Relaxed point defects in HfSnCo (F-43m)

Each is one defect in a periodic cell, named by the atoms that it adds and removes. Nearby atoms may have rearranged, and its site needn't be the most stable one. Unless it was free, the lattice is the bulk crystal's, which may come from another functional.

One interstitial O atom (Co4Hf4OSn4, net moment 1.6 μB), relaxed in r2SCAN with the lattice free:
13
Lattice="-6.1568 0 0.0551 -6.1568 -6.2295 0.0551 15.3371 15.5738 6.0087" pbc="T T T"
Sn -6.143 -3.112 0.173
Sn -2.822 0.157 0.301
Co -7.74 -1.616 1.625
Co -4.574 1.499 1.641
Sn 2.822 3.272 2.855
Sn -0.013 6.232 3.038
Hf -0.139 3.185 3.186
Hf 3.053 6.168 3.204
Co 4.59 7.506 4.61
O 4.59 9.331 4.61
Co 7.669 10.84 4.582
Hf 6.127 12.397 6.015
Hf 3.162 9.415 6.088
